Relaxed point defects in LiBa3SbO6 (R-3c)

Each is one defect in a periodic cell, named by the atoms that it adds and removes. Nearby atoms may have rearranged, and its site needn't be the most stable one. Unless it was free, the lattice is the bulk crystal's, which may come from another functional.

O in place of one Sb atom (Ba18Li6O37Sb5, charge -4, atomic moments summing to 0.9 μB), loosely relaxed in r2SCAN:
66
Lattice="5.1507 -8.9213 0 -5.1507 -8.9213 0 0 0 -11.5655" pbc="T T T"
O -0.975 -13.134 -10.864
O 1.593 -12.1 -10.823
O -0.602 -10.367 -10.778
Ba 1.428 -15.087 -10.567
Ba -3.446 -11.503 -10.577
Ba 1.986 -9.083 -10.514
Li 0.006 -5.862 -10.459
O -0.781 -1.719 -10.273
O -3.272 -8.681 -10.174
O 3.952 -7.415 -10.242
Li -0.001 -17.814 -10.146
Sb -0.001 -11.887 -9.652
O 0.893 -7.252 -8.803
O -1.594 -6.045 -8.8
O 0.68 -4.487 -8.82
Ba -1.837 -14.638 -8.614
Ba 3.294 -12.084 -8.571
Ba -1.48 -8.919 -8.554
O 0.624 -13.365 -8.431
O -1.581 -11.699 -8.412
O 0.971 -10.617 -8.406
Sb -0.003 -5.924 -7.593
O -0.685 -16.286 -6.878
O 4.169 -10.266 -6.857
O -3.48 -9.062 -6.857
Li -0.011 -11.868 -6.776
Ba 1.86 -8.754 -6.789
Ba -3.384 -6.121 -6.775
Ba 1.517 -2.897 -6.778
O -0.674 -7.367 -6.364
O 1.6 -5.776 -6.394
O -0.918 -4.598 -6.393
Sb 0 -17.814 -5.769
O 0.917 -13.181 -5.093
O -1.586 -11.987 -5.099
O 0.705 -10.415 -5.083
Ba -1.502 -14.883 -4.74
Ba 3.411 -11.652 -4.658
Ba -1.892 -9.055 -4.707
O 3.45 -8.683 -4.689
Li 0.016 -5.95 -4.688
O -4.19 -7.537 -4.635
O 0.692 -1.493 -4.647
Sb 0.011 -11.872 -3.875
O -0.895 -7.249 -3.059
O 1.629 -6.137 -3.072
Ba 1.428 -8.899 -2.965
O -0.607 -4.508 -3.045
Ba -3.252 -5.735 -2.938
Ba 1.829 -3.185 -2.915
O -0.703 -13.298 -2.673
O -0.873 -10.526 -2.696
O 1.592 -11.776 -2.642
O 4.034 -9.79 -2.374
Sb 0.06 -5.97 -1.819
Li -4.797 -8.855 -1.719
O 0.756 -16.024 -1.317
O -3.804 -10.371 -1.296
O 3.37 -9.242 -1.24
Li 0.002 -11.989 -0.975
Ba 3.485 -6.208 -0.9
Ba -1.871 -8.733 -0.823
Ba -1.485 -3.031 -0.816
O 0.77 -7.477 -0.707
O -1.528 -5.831 -0.615
O 0.975 -4.658 -0.635

Li in place of one O atom (Ba18Li7O35Sb6, charge +1), loosely relaxed in r2SCAN:
66
Lattice="5.1507 -8.9213 0 -5.1507 -8.9213 0 0 0 -11.5655" pbc="T T T"
Sb -5.133 -8.893 -11.54
O -0.949 -13.221 -10.803
O 1.591 -12.027 -10.795
O -0.668 -10.441 -10.813
Ba 1.561 -14.753 -10.691
Ba -3.332 -11.726 -10.612
Li -0.016 -5.977 -10.603
Ba 1.804 -9.092 -10.511
O -3.453 -8.72 -10.428
O -0.596 -1.468 -10.273
O -0.753 -16.514 -10.159
Sb -0.023 -11.913 -9.597
Li -4.409 -8.07 -8.985
O 0.938 -7.278 -8.857
O -1.618 -6.11 -8.871
O 0.679 -4.492 -8.865
Ba 3.261 -12.191 -8.666
Ba -1.467 -8.942 -8.672
Ba 3.285 -5.73 -8.651
Li -0.196 -0.924 -8.487
O 0.648 -13.435 -8.427
O -1.637 -11.786 -8.416
O 0.89 -10.633 -8.361
Sb 0.004 -5.965 -7.671
O -3.798 -9.042 -7.425
O 4.021 -10.329 -6.99
Li -0.007 -11.873 -6.659
Ba 1.721 -8.797 -6.652
Ba 1.516 -2.978 -6.698
Ba -3.266 -6.016 -6.623
O -0.713 -7.425 -6.487
O 1.627 -5.834 -6.48
O -0.92 -4.655 -6.449
Sb 5.002 -8.745 -5.897
O 0.91 -13.146 -5.028
O -1.64 -12.03 -5.021
O 0.613 -10.387 -4.996
Ba 3.335 -11.655 -4.764
Ba -1.88 -9.06 -4.8
O 0.673 -1.293 -4.766
Ba -1.565 -14.842 -4.726
Li -0.048 -5.934 -4.749
O -4.149 -7.529 -4.569
O 3.508 -8.768 -4.4
Sb -0.04 -11.859 -3.806
Li 0.022 -17.748 -3.152
O -0.925 -7.213 -3.114
O 1.606 -6.057 -3.085
O -0.675 -4.427 -3.098
Ba 1.798 -14.649 -2.853
Ba 1.761 -3.072 -2.902
Ba 1.498 -8.898 -2.796
O -0.715 -13.337 -2.623
O 1.559 -11.707 -2.599
O -0.995 -10.549 -2.626
Sb 0 -5.897 -1.898
O 0.625 -16.322 -1.162
O -4.264 -10.21 -1.189
O 3.473 -9.008 -0.992
Ba -1.796 -8.718 -0.955
Li -0.037 -11.837 -0.916
Ba 3.322 -6.103 -0.917
Ba -1.539 -2.915 -0.935
O 0.653 -7.35 -0.653
O -1.595 -5.729 -0.706
O 0.945 -4.573 -0.726

Li in place of one O atom (Ba18Li7O35Sb6, charge +3), loosely relaxed in r2SCAN:
66
Lattice="5.1507 -8.9213 0 -5.1507 -8.9213 0 0 0 -11.5655" pbc="T T T"
Sb -5.138 -8.902 -11.495
O -0.967 -13.159 -10.857
Ba 1.581 -14.705 -10.752
O 1.586 -12.013 -10.79
O -0.675 -10.391 -10.743
Li 0.016 -5.952 -10.656
Ba -3.34 -11.728 -10.622
Ba 1.782 -9.115 -10.589
O -3.525 -8.723 -10.315
O -0.654 -1.455 -10.269
O 4.321 -7.573 -10.221
Sb -0.037 -11.91 -9.59
Li 0.638 -16.703 -9.036
O 0.86 -7.321 -8.927
O -1.664 -6.092 -8.874
O 0.668 -4.517 -8.907
Ba 3.219 -5.707 -8.787
Ba -1.874 -3.245 -8.667
Ba -1.535 -8.94 -8.647
O 0.586 -13.488 -8.467
Li -0.205 -0.756 -8.547
O -1.664 -11.767 -8.402
O 0.908 -10.682 -8.337
Sb -0.016 -5.992 -7.721
O -4.226 -8.461 -7.351
O 4.186 -10.249 -6.932
Li -0.033 -11.866 -6.653
Ba 1.669 -8.823 -6.732
Ba 1.557 -3.15 -6.674
Ba -3.246 -5.957 -6.65
O 1.663 -5.883 -6.571
O -0.718 -7.438 -6.505
O -0.864 -4.658 -6.47
Sb -0.013 -0.078 -5.693
O 0.942 -13.15 -5.024
O -1.595 -12.02 -5.008
O 0.646 -10.381 -4.986
Ba -1.539 -14.792 -4.762
Ba 3.317 -11.776 -4.783
O 3.484 -8.632 -4.77
Li -0.031 -5.962 -4.77
Ba -1.758 -9.075 -4.745
O -4.277 -7.57 -4.685
O 0.813 -1.467 -4.67
Sb 0.008 -11.865 -3.791
O -0.907 -7.239 -3.145
O 1.641 -6.071 -3.133
O -0.645 -4.454 -3.125
Ba 1.557 -8.894 -2.853
Ba -3.321 -5.76 -2.874
Ba -3.305 -12.046 -2.815
O -0.668 -13.355 -2.633
O 1.633 -11.735 -2.627
O -0.914 -10.55 -2.59
Li -5.024 -8.828 -2.561
Sb 0.032 -5.925 -1.933
O 0.679 -16.377 -1.176
O -4.237 -10.195 -1.165
O 3.561 -9.019 -1.113
Li -0.046 -11.863 -0.896
Ba -1.769 -8.713 -0.903
Ba 3.342 -6.106 -0.944
Ba -1.51 -2.949 -0.942
O 0.692 -7.401 -0.736
O -1.569 -5.766 -0.746
O 0.959 -4.628 -0.714

Li in place of one O atom (Ba18Li7O35Sb6, charge -1), loosely relaxed in r2SCAN:
66
Lattice="5.1507 -8.9213 0 -5.1507 -8.9213 0 0 0 -11.5655" pbc="T T T"
Sb -5.136 -8.904 -11.518
O -1.039 -13.192 -10.993
O 1.691 -11.877 -11.032
O -0.656 -10.43 -10.766
Ba 1.482 -14.676 -10.621
Ba -3.26 -11.733 -10.624
Ba 1.819 -9.09 -10.554
Li -0.052 -5.932 -10.617
O -3.54 -8.69 -10.311
O 4.198 -7.699 -10.265
O -0.588 -1.532 -10.322
Sb 0.039 -11.889 -9.53
O 0.966 -7.219 -8.908
O -1.555 -6.04 -8.897
O 0.66 -4.406 -8.919
Ba -1.827 -14.624 -8.779
Li -4.429 -7.808 -8.771
Ba 3.26 -12.148 -8.724
Ba -1.468 -8.872 -8.676
Li -0.136 -0.828 -8.6
O 0.54 -15.001 -8.269
O -1.686 -11.6 -8.336
O 0.941 -10.395 -8.327
Sb 0.054 -5.904 -7.723
O -3.651 -9.028 -7.206
O 4.106 -10.354 -7.068
Ba 1.784 -8.711 -6.655
Ba 1.484 -2.937 -6.729
Li -0.204 -11.549 -6.601
O 1.69 -5.772 -6.55
O -0.609 -7.373 -6.481
Ba -3.129 -6.076 -6.463
O -0.84 -4.597 -6.482
Sb 5.033 -8.776 -5.833
O 0.906 -13.135 -5.033
O -1.643 -11.984 -5.048
O 0.573 -10.364 -5.039
Ba -1.514 -14.826 -4.84
Ba 3.316 -11.656 -4.834
Ba -1.896 -9.043 -4.795
Li 0.032 -5.876 -4.811
O 0.648 -1.353 -4.698
O 3.47 -8.853 -4.362
O -4.194 -7.572 -4.417
Sb -0.045 -11.854 -3.825
O 1.572 -6.075 -3.191
O -0.702 -4.478 -3.173
O -0.971 -7.257 -3.086
Li 5.078 -8.828 -3.017
Ba 1.774 -3.072 -2.908
Ba 1.778 -14.638 -2.799
Ba 1.479 -8.924 -2.806
O -0.743 -13.37 -2.724
O 1.563 -11.706 -2.659
O -1.003 -10.544 -2.642
Sb -0.003 -5.917 -1.943
O -4.164 -10.18 -1.156
O 0.657 -16.311 -1.1
O 3.559 -9.071 -1.126
Ba 3.322 -6.123 -0.989
Ba -1.479 -2.904 -1.018
Ba -1.808 -8.709 -0.901
Li 0.061 -11.825 -0.758
O 0.949 -4.58 -0.801
O 0.691 -7.359 -0.713
O -1.566 -5.756 -0.705

Li in place of one O atom (Ba18Li7O35Sb6, charge +2, atomic moments summing to 0.6 μB), loosely relaxed in r2SCAN:
66
Lattice="5.1507 -8.9213 0 -5.1507 -8.9213 0 0 0 -11.5655" pbc="T T T"
Sb -5.13 -8.899 -11.509
O -0.939 -13.191 -10.84
O 1.607 -12.018 -10.79
O -0.651 -10.418 -10.799
Ba 1.574 -14.73 -10.731
Ba -3.324 -11.723 -10.637
Li 0.017 -5.942 -10.639
Ba 1.794 -9.096 -10.547
O -3.458 -8.745 -10.399
O -0.616 -1.471 -10.28
O -0.746 -16.522 -10.147
Sb -0.016 -11.906 -9.603
Li -4.37 -7.951 -8.988
O 0.92 -7.3 -8.878
O -1.636 -6.108 -8.883
O 0.677 -4.51 -8.917
Ba 3.276 -12.166 -8.666
Ba -1.471 -8.94 -8.661
Ba 3.272 -5.718 -8.711
O 0.635 -13.448 -8.454
Li -0.241 -0.794 -8.532
O -1.641 -11.772 -8.428
O 0.9 -10.637 -8.355
Sb 0.001 -5.968 -7.705
O -3.899 -8.813 -7.363
O 4.071 -10.233 -6.974
Li -0.024 -11.861 -6.662
Ba 1.715 -8.795 -6.665
Ba 1.539 -3.044 -6.721
Ba -3.25 -5.995 -6.648
O -0.7 -7.411 -6.49
O 1.648 -5.828 -6.533
O -0.893 -4.638 -6.481
Sb 5.069 -8.867 -5.772
O 0.935 -13.152 -5.029
O -1.615 -12.041 -5.04
O 0.621 -10.389 -5
Ba -1.556 -14.831 -4.751
Ba 3.325 -11.709 -4.776
Ba -1.823 -9.062 -4.787
Li -0.048 -5.942 -4.773
O 0.755 -1.396 -4.759
O -4.204 -7.538 -4.645
O 3.525 -8.772 -4.479
Sb -0.023 -11.869 -3.812
O -0.922 -7.233 -3.13
O 1.623 -6.077 -3.112
O -0.665 -4.45 -3.13
Ba 1.806 -14.662 -2.874
Ba 1.786 -3.096 -2.89
Ba 1.501 -8.907 -2.815
Li -0.006 -17.728 -2.703
O -0.702 -13.353 -2.64
O 1.581 -11.722 -2.613
O -0.974 -10.561 -2.626
Sb 0.013 -5.911 -1.927
O 0.633 -16.358 -1.185
O -4.281 -10.193 -1.209
O 3.513 -8.995 -1.043
Ba -1.528 -2.936 -0.951
Li -0.049 -11.862 -0.919
Ba -1.783 -8.724 -0.945
Ba 3.324 -6.098 -0.932
O 0.664 -7.365 -0.686
O -1.59 -5.742 -0.746
O 0.944 -4.594 -0.733

Li in place of one O atom (Ba18Li7O35Sb6, charge -2, atomic moments summing to 0.5 μB), loosely relaxed in r2SCAN:
66
Lattice="5.1507 -8.9213 0 -5.1507 -8.9213 0 0 0 -11.5655" pbc="T T T"
O -1.081 -13.157 -10.77
O 1.495 -12.089 -10.842
O -0.652 -10.407 -10.797
Ba 1.526 -14.815 -10.596
Ba 1.993 -9.119 -10.475
O -3.098 -8.412 -10.486
Ba -3.513 -11.574 -10.399
Li -0.037 -6.052 -10.414
O 4.272 -7.578 -10.11
O -0.941 -1.976 -10.037
Sb -0.073 -11.905 -9.613
Li -4.493 -8.432 -9.314
O 0.874 -7.323 -8.81
O -1.634 -6.114 -8.756
O 0.669 -4.571 -8.765
Ba -1.503 -8.974 -8.629
Ba 3.253 -5.756 -8.645
Li -0.493 -1.081 -8.538
O 0.558 -13.426 -8.414
Ba 3.089 -12.329 -8.448
O -1.633 -11.767 -8.37
O 0.886 -10.647 -8.387
O -3.937 -9.599 -7.924
Sb -0.028 -6.017 -7.566
O 3.862 -10.31 -6.926
Li -0.124 -11.935 -6.718
Ba 1.679 -8.81 -6.661
Ba 1.517 -3.032 -6.705
Ba -3.363 -6.087 -6.598
O -0.799 -7.486 -6.422
O 1.592 -5.945 -6.381
O -0.896 -4.709 -6.294
Sb 5.071 -8.854 -6.064
O 0.968 -13.122 -5.032
O -1.574 -12.013 -5.045
O 0.644 -10.353 -4.968
O 0.684 -1.405 -4.814
Ba 3.374 -11.622 -4.698
Li -0.061 -5.822 -4.657
Ba -1.48 -14.902 -4.643
Ba -1.94 -9.013 -4.623
O 3.546 -8.706 -4.597
O -4.087 -7.391 -4.425
Sb 0.015 -11.841 -3.813
Li -4.904 -8.856 -3.361
O -0.63 -4.387 -3.06
O -0.841 -7.142 -3.046
O 1.656 -5.985 -3.015
Ba -3.305 -11.977 -2.909
Ba 1.529 -8.801 -2.89
Ba 1.859 -14.575 -2.796
O -0.667 -13.298 -2.622
O 1.612 -11.679 -2.607
O -0.894 -10.542 -2.61
O -3.908 -9.724 -1.94
Sb 0.056 -5.805 -1.817
O 0.519 -16.047 -1.179
O 3.415 -8.992 -1.245
Li -0.004 -11.791 -0.924
Ba -1.623 -8.677 -0.912
Ba 3.31 -6.037 -0.827
Ba -1.576 -2.903 -0.815
O 0.949 -4.388 -0.712
O 0.76 -7.227 -0.578
O -1.545 -5.691 -0.633
Sb -5.016 -8.89 -0.383

Li in place of one Sb atom (Ba18Li7O36Sb5, charge -4), loosely relaxed in r2SCAN:
66
Lattice="5.1507 -8.9213 0 -5.1507 -8.9213 0 0 0 -11.5655" pbc="T T T"
Li 5.139 -8.911 -11.556
O -0.939 -13.198 -10.885
O 1.604 -12.052 -10.878
O -0.66 -10.422 -10.877
Ba 1.427 -15.062 -10.629
Ba -3.461 -11.543 -10.631
Ba 2.032 -9.078 -10.631
Li 0.005 -5.948 -10.604
O -3.397 -8.715 -10.224
O 4.096 -7.504 -10.231
O -0.701 -1.619 -10.229
Sb 0 -11.895 -9.704
Li -5.15 -8.919 -9.306
O 0.916 -7.267 -8.853
O -1.601 -6.08 -8.853
O 0.686 -4.491 -8.849
Ba -1.827 -14.664 -8.68
Ba 3.313 -12.097 -8.674
Ba -1.487 -8.927 -8.671
O 0.634 -13.365 -8.463
O -1.589 -11.712 -8.461
O 0.952 -10.613 -8.458
Sb -0.001 -5.948 -7.656
O -0.678 -16.326 -6.918
O 4.18 -10.269 -6.918
O -3.498 -9.091 -6.914
Li 0.001 -11.896 -6.836
Ba 1.847 -8.777 -6.797
Ba -3.372 -6.135 -6.803
Ba 1.528 -2.931 -6.796
O -0.675 -7.407 -6.442
O 1.601 -5.806 -6.444
O -0.921 -4.636 -6.439
Sb -0.001 -0.001 -5.782
O 0.926 -13.208 -5.126
O -1.597 -12.04 -5.127
O 0.677 -10.437 -5.12
Ba -1.53 -14.913 -4.766
Ba 3.376 -11.706 -4.767
Ba -1.847 -9.071 -4.764
O 3.496 -8.752 -4.653
O -4.18 -7.572 -4.652
Li -0.003 -5.948 -4.731
O 0.679 -1.518 -4.65
Sb 0 -11.897 -3.91
O -0.955 -7.232 -3.107
O 1.587 -6.133 -3.105
O -0.637 -4.48 -3.104
Ba 1.485 -8.917 -2.892
Ba -3.315 -5.75 -2.886
Ba 1.83 -3.184 -2.896
O -0.684 -13.356 -2.72
O 1.601 -11.766 -2.712
O -0.916 -10.58 -2.711
Li 0.003 -0.005 -2.24
Sb -0.002 -5.95 -1.863
O 0.699 -16.225 -1.332
O -4.094 -10.346 -1.34
O 3.399 -9.127 -1.338
Li -0.002 -11.889 -0.962
Ba -2.035 -8.766 -0.937
Ba 3.46 -6.297 -0.935
Ba -1.427 -2.78 -0.936
O 0.661 -7.421 -0.689
O -1.603 -5.79 -0.685
O 0.938 -4.644 -0.683

Li in place of one Sb atom (Ba18Li7O36Sb5, charge -3, atomic moments summing to 0.9 μB), loosely relaxed in r2SCAN:
66
Lattice="5.1507 -8.9213 0 -5.1507 -8.9213 0 0 0 -11.5655" pbc="T T T"
Li 5.142 -8.91 -11.558
O -0.932 -13.203 -10.878
O 1.609 -12.047 -10.872
O -0.662 -10.422 -10.871
Ba 1.449 -15.027 -10.613
Ba -3.429 -11.579 -10.632
Ba 1.992 -9.071 -10.626
Li 0.001 -5.948 -10.604
O -3.421 -8.732 -10.237
O 4.125 -7.508 -10.242
O -0.702 -1.577 -10.243
Sb 0.002 -11.893 -9.693
Li 0.002 -17.829 -9.265
O 0.924 -7.258 -8.87
O -1.601 -6.088 -8.869
O 0.673 -4.482 -8.869
Ba -1.824 -14.663 -8.665
Ba 3.313 -12.094 -8.667
Ba -1.489 -8.927 -8.668
O 0.651 -13.359 -8.461
O -1.591 -11.721 -8.461
O 0.948 -10.601 -8.459
Sb -0.001 -5.945 -7.669
O -0.683 -16.333 -6.923
O 4.189 -10.271 -6.926
O -3.5 -9.084 -6.922
Li 0.002 -11.894 -6.82
Ba 1.842 -8.769 -6.791
Ba -3.367 -6.132 -6.791
Ba 1.53 -2.941 -6.789
O -0.671 -7.411 -6.461
O 1.598 -5.795 -6.458
O -0.933 -4.636 -6.459
Sb 0.001 -0.002 -5.782
O 0.934 -13.207 -5.108
O -1.598 -12.048 -5.108
O 0.672 -10.432 -5.102
Ba -1.529 -14.905 -4.775
Ba 3.367 -11.713 -4.777
Ba -1.843 -9.074 -4.775
Li -0.007 -5.949 -4.746
O 3.499 -8.762 -4.646
O -4.188 -7.573 -4.642
O 0.684 -1.515 -4.644
Sb 0.002 -11.899 -3.897
O -0.95 -7.243 -3.106
O 1.589 -6.121 -3.107
O -0.652 -4.484 -3.104
Ba 1.491 -8.913 -2.895
Ba -3.316 -5.751 -2.9
Ba 1.826 -3.183 -2.896
O -0.675 -13.363 -2.7
O 1.601 -11.755 -2.694
O -0.924 -10.586 -2.695
Li 0 -0.013 -2.284
Sb -0.001 -5.952 -1.873
O 0.705 -16.264 -1.318
O -4.124 -10.337 -1.326
O 3.421 -9.117 -1.325
Li -0.001 -11.889 -0.961
Ba -1.994 -8.774 -0.94
Ba 3.428 -6.266 -0.943
Ba -1.446 -2.818 -0.948
O 0.66 -7.422 -0.694
O -1.608 -5.798 -0.693
O 0.933 -4.642 -0.689

Ba in place of one O atom (Ba19Li6O35Sb6, charge +2), loosely relaxed in r2SCAN:
66
Lattice="5.1507 -8.9213 0 -5.1507 -8.9213 0 0 0 -11.5655" pbc="T T T"
Sb 5.116 -8.901 -11.546
O -0.914 -13.16 -10.993
Ba 1.613 -14.572 -10.893
O 1.611 -11.974 -10.775
O -0.686 -10.416 -10.829
Li 0.102 -5.949 -10.791
Ba -3.366 -11.698 -10.722
Ba 1.775 -9.129 -10.605
O -0.697 -1.498 -10.357
O -3.602 -8.805 -10.291
O 4.135 -7.591 -10.347
Sb -0.064 -11.928 -9.65
O 0.783 -7.304 -8.975
Ba 2.997 -5.595 -8.983
O 0.502 -4.548 -9.022
Li -0.076 -0.988 -8.691
Ba 3.199 -12.21 -8.589
O -1.736 -11.825 -8.555
Ba -1.424 -9.009 -8.624
O -1.867 -6.19 -8.57
O 0.532 -13.519 -8.527
Ba 0.625 -16.196 -8.438
O 0.826 -10.701 -8.335
Sb -0.016 -5.99 -7.708
O 4.211 -10.281 -7.084
O -3.428 -9.091 -6.962
Li 0.022 -11.932 -6.654
Ba 1.796 -8.833 -6.704
O 1.739 -5.845 -6.694
Ba 1.52 -2.974 -6.704
O -0.516 -7.414 -6.38
O -0.742 -4.611 -6.43
Ba -2.837 -6.032 -6.032
Sb -0.046 -17.736 -5.688
O 0.932 -13.143 -5.042
O -1.605 -12.018 -5.047
O 0.652 -10.395 -4.996
Ba -1.523 -14.828 -4.841
Ba 3.36 -11.62 -4.762
Li 0.19 -6.033 -4.807
Ba -1.825 -9.147 -4.746
O 0.64 -1.426 -4.62
O 3.465 -8.825 -4.458
O -4.174 -7.632 -4.289
Sb -0.014 -11.871 -3.815
O 1.566 -6.065 -3.253
O -0.984 -7.204 -3.132
O -0.708 -4.422 -3.111
Li -5.093 -8.857 -2.889
Ba 1.789 -3.099 -2.915
Ba 1.487 -8.913 -2.843
Ba 1.766 -14.631 -2.748
O -0.706 -13.383 -2.705
O 1.574 -11.738 -2.607
O -0.969 -10.598 -2.579
Sb 0.011 -5.904 -1.985
O -4.234 -10.171 -1.199
O 0.675 -16.317 -1.075
O 3.519 -9.036 -1.145
Ba 3.327 -6.136 -1.065
Li -0.157 -11.792 -0.953
Ba -1.519 -2.9 -0.99
Ba -1.817 -8.702 -0.939
O 0.698 -7.353 -0.754
O 1.002 -4.622 -0.79
O -1.513 -5.738 -0.696

Ba in place of one O atom (Ba19Li6O35Sb6, charge +4), relaxed in r2SCAN:
66
Lattice="5.1507 -8.9213 0 -5.1507 -8.9213 0 0 0 -11.5655" pbc="T T T"
Sb 5.109 -8.914 -11.514
O -0.887 -13.131 -11.035
Ba 1.64 -14.679 -10.755
Ba -3.333 -11.694 -10.772
O -0.672 -10.4 -10.765
O 1.631 -12.037 -10.68
Li -0.045 -5.973 -10.727
Ba 1.739 -9.154 -10.65
O 4.06 -7.567 -10.448
O -0.722 -1.484 -10.332
O -3.733 -8.769 -10.1
Sb -0.078 -11.95 -9.617
Ba 2.804 -5.519 -9.261
O 0.712 -7.275 -9.042
O 0.455 -4.436 -8.988
Li 0.249 -1.024 -8.805
O -1.822 -6.086 -8.655
Ba 3.23 -12.084 -8.575
O -1.787 -11.795 -8.576
Ba -1.492 -8.954 -8.615
O 0.39 -13.6 -8.465
Ba 0.159 -16.245 -8.33
O 0.805 -10.751 -8.276
Sb -0.016 -5.946 -7.734
O 4.332 -9.824 -7.162
O -3.522 -8.912 -6.817
Ba 1.691 -8.82 -6.762
O 1.815 -5.861 -6.836
Li 0.027 -11.973 -6.669
Ba 1.635 -3.1 -6.684
O -0.549 -7.361 -6.415
O -0.709 -4.579 -6.401
Ba -2.912 -5.96 -6.269
Sb -5.053 -9.055 -5.554
O -1.554 -11.998 -5.053
O 0.988 -13.119 -5.034
O 0.701 -10.371 -4.963
Ba -1.549 -14.785 -4.872
O 3.507 -8.73 -4.762
Ba 3.338 -11.708 -4.692
Ba -1.689 -9.103 -4.741
Li 0.029 -5.981 -4.712
O 0.788 -16.426 -4.601
O 0.692 -1.574 -4.482
Sb 0.023 -11.865 -3.804
O 1.576 -6.068 -3.253
O -0.98 -7.214 -3.138
O -0.696 -4.45 -3.071
Ba 1.567 -8.906 -2.882
Ba 1.797 -14.66 -2.778
Ba -3.276 -12.094 -2.827
O -0.68 -13.389 -2.733
O 1.614 -11.769 -2.59
O -0.923 -10.589 -2.577
Li -5.072 -8.944 -2.55
Sb 0.029 -5.943 -1.952
O 3.605 -9.085 -1.241
O 0.733 -16.391 -1.095
O -4.191 -10.179 -1.139
Ba 3.374 -6.156 -1.126
Li -0.097 -11.86 -0.943
Ba -1.771 -8.721 -0.911
Ba -1.521 -2.969 -0.919
O 0.72 -7.437 -0.811
O -1.513 -5.8 -0.674
O 1.024 -4.694 -0.732

Ba in place of one O atom (Ba19Li6O35Sb6, charge -2), loosely relaxed in r2SCAN:
66
Lattice="5.1507 -8.9213 0 -5.1507 -8.9213 0 0 0 -11.5655" pbc="T T T"
O -0.973 -13.093 -11.149
O 1.765 -11.924 -11.01
Ba 1.457 -14.591 -10.869
Ba -3.133 -11.568 -10.838
O -0.549 -10.38 -10.817
Li 0.205 -6.223 -10.801
Ba 1.887 -9.119 -10.65
O 4.181 -7.389 -10.645
O -3.498 -8.748 -10.514
O -0.699 -1.25 -10.391
Sb 0.088 -11.864 -9.571
O 0.984 -7.234 -9.119
Ba 2.94 -5.353 -8.99
O 0.635 -3.486 -8.973
Li 0.109 -1.64 -8.755
Ba -1.465 -8.875 -8.687
O -2.732 -6.35 -8.72
Ba -1.938 -3.377 -8.592
Ba 0.206 -16.688 -8.458
O 1.103 -10.414 -8.481
O -1.625 -11.587 -8.429
Sb -0.06 -5.943 -7.634
O -0.469 -14.495 -7.227
O 4.228 -10.352 -7.084
O -3.338 -9.197 -6.898
Li -0.377 -12.572 -6.687
Ba 1.811 -8.792 -6.725
O 1.619 -5.805 -6.563
Ba 1.541 -2.965 -6.647
O -0.572 -7.507 -6.48
Ba -3.128 -6.103 -6.281
O -0.926 -4.66 -6.126
Sb -0.003 -17.803 -5.606
O 1.038 -13.055 -5.017
O -1.533 -12.019 -5.05
Ba -1.473 -14.877 -4.921
O 0.697 -10.281 -4.901
Ba -1.775 -9.101 -4.792
Li 0.099 -5.824 -4.811
Ba 3.344 -11.618 -4.741
O 0.653 -1.475 -4.527
O 3.488 -8.84 -4.393
O -4.102 -7.677 -4.248
Sb 0.039 -11.83 -3.82
O 1.549 -6.012 -3.24
O -0.955 -7.197 -3.096
O -0.693 -4.394 -3.041
Ba -3.296 -12.047 -2.919
Ba 1.862 -14.593 -2.83
O -0.633 -13.392 -2.79
Ba 1.528 -8.887 -2.831
Li -5.048 -8.836 -2.848
O 1.594 -11.689 -2.565
O -0.98 -10.592 -2.601
Sb 0.024 -5.887 -1.95
O 0.757 -16.319 -1.27
O -4.203 -10.162 -1.295
O 3.609 -9.018 -1.298
Ba 3.37 -6.056 -1.156
Ba -1.76 -8.692 -0.978
Ba -1.406 -2.882 -0.944
Li 0.112 -11.781 -0.799
O 0.724 -7.356 -0.763
O 1.024 -4.621 -0.761
O -1.505 -5.781 -0.652
Sb 0.024 -17.748 -0.109

Ba in place of one O atom (Ba19Li6O35Sb6, charge +3, atomic moments summing to 0.6 μB), loosely relaxed in r2SCAN:
66
Lattice="5.1507 -8.9213 0 -5.1507 -8.9213 0 0 0 -11.5655" pbc="T T T"
Sb 5.108 -8.902 -11.524
O -0.911 -13.136 -11.02
Ba 1.643 -14.59 -10.832
Ba -3.369 -11.698 -10.753
O -0.691 -10.393 -10.805
Li 0.052 -5.975 -10.798
O 1.612 -11.986 -10.748
Ba 1.754 -9.136 -10.633
O 4.097 -7.583 -10.372
O -0.733 -1.499 -10.367
O -3.685 -8.817 -10.168
Sb -0.082 -11.922 -9.646
Ba 2.904 -5.566 -9.111
O 0.718 -7.288 -9.026
O 0.447 -4.516 -9.033
Li 0.077 -0.966 -8.779
Ba 3.199 -12.148 -8.572
O -1.776 -11.799 -8.578
Ba -1.467 -8.989 -8.611
O -1.906 -6.165 -8.556
O 0.464 -13.518 -8.511
Ba 0.454 -16.141 -8.379
O 0.808 -10.705 -8.322
Sb -0.039 -5.976 -7.731
O 4.314 -10.096 -7.115
O -3.473 -8.941 -6.846
Ba 1.758 -8.821 -6.755
O 1.757 -5.839 -6.769
Li 0.046 -11.948 -6.655
Ba 1.566 -3.035 -6.696
O -0.508 -7.402 -6.389
O -0.732 -4.597 -6.43
Ba -2.82 -6.06 -6.037
Sb -5.128 -8.94 -5.613
O 0.955 -13.164 -5.035
O -1.583 -12.021 -5.047
O 0.678 -10.41 -5.005
Ba -1.525 -14.82 -4.865
Ba 3.347 -11.672 -4.76
Li 0.153 -6.03 -4.778
Ba -1.754 -9.156 -4.729
O 3.454 -8.798 -4.618
O 0.656 -1.526 -4.577
O -4.263 -7.649 -4.315
Sb 0.01 -11.885 -3.816
O 1.575 -6.075 -3.266
O -0.988 -7.207 -3.15
O -0.702 -4.437 -3.106
Ba -3.32 -12.046 -2.876
Ba 1.525 -8.918 -2.86
Ba 1.774 -14.634 -2.737
O -0.692 -13.39 -2.712
Li -5.04 -8.833 -2.718
O 1.607 -11.756 -2.618
O -0.928 -10.599 -2.58
Sb 0.022 -5.923 -1.987
O -4.209 -10.157 -1.172
O 3.563 -9.032 -1.2
Ba 3.343 -6.144 -1.085
O 0.717 -16.336 -1.049
Ba -1.511 -2.917 -0.973
Li -0.144 -11.824 -0.949
Ba -1.801 -8.709 -0.918
O 0.703 -7.389 -0.791
O 1.016 -4.653 -0.786
O -1.503 -5.763 -0.69
